Relaxed crystal structures

U2Co2Ga10H (Cm), no spin, relaxed in r2SCAN:
{"group": "Cm", "cell": {"a": 8.458, "b": 8.37, "c": 6.682, "beta": 89.91}, "sites": [["U", "4b", 0, 0.2432, 0], ["Co", "4b", -0.0016, 0.2494, 0.4974], ["Ga", "2a", 0.2699, 0, 0.9782], ["Ga", "2a", 0.7419, 0, -0.0053], ["Ga", "2a", 0.9661, 0, 0.3252], ["Ga", "2a", 0.4986, 0, 0.3035], ["Ga", "2a", 0.001, 0, 0.6933], ["Ga", "2a", 0.5057, 0, 0.6889], ["Ga", "4b", 0.2479, 0.244, 0.3061], ["Ga", "4b", 0.2491, 0.2491, 0.6905], ["H", "2a", 0.0721, 0, 0.09]]}

Sc2Co2Ga10H (Fmm2), no spin, relaxed in r2SCAN:
{"group": "Fmm2", "cell": {"a": 8.22, "b": 8.227, "c": 13.277}, "sites": [["Sc", "8b", 0.25, 0.25, 0], ["Co", "8b", 0.25, 0.25, 0.2511], ["Ga", "4a", 0, 0, 0.9931], ["Ga", "4a", 0, 0, 0.4972], ["Ga", "8d", 0.2278, 0, 0.1544], ["Ga", "8c", 0, 0.2486, 0.1537], ["Ga", "8d", 0.25, 0, 0.3474], ["Ga", "8c", 0, 0.2529, 0.3472], ["H", "4a", 0, 0, 0.1767]]}

TiCoGa4Ge (P4/mmm), relaxed in BEEF-vdW:
{"group": "P4/mmm", "cell": {"a": 4.15, "c": 6.486}, "sites": [["Ti", "1a", 0, 0, 0], ["Co", "1b", 0, 0, 0.5], ["Ge", "1c", 0.5, 0.5, 0], ["Ga", "4i", 0, 0.5, 0.2967]]}

TiCoGa4Al (P4/mmm), relaxed in BEEF-vdW:
{"group": "P4/mmm", "cell": {"a": 4.099, "c": 6.495}, "sites": [["Ti", "1a", 0, 0, 0], ["Co", "1b", 0, 0, 0.5], ["Al", "1c", 0.5, 0.5, 0], ["Ga", "4i", 0, 0.5, 0.2947]]}
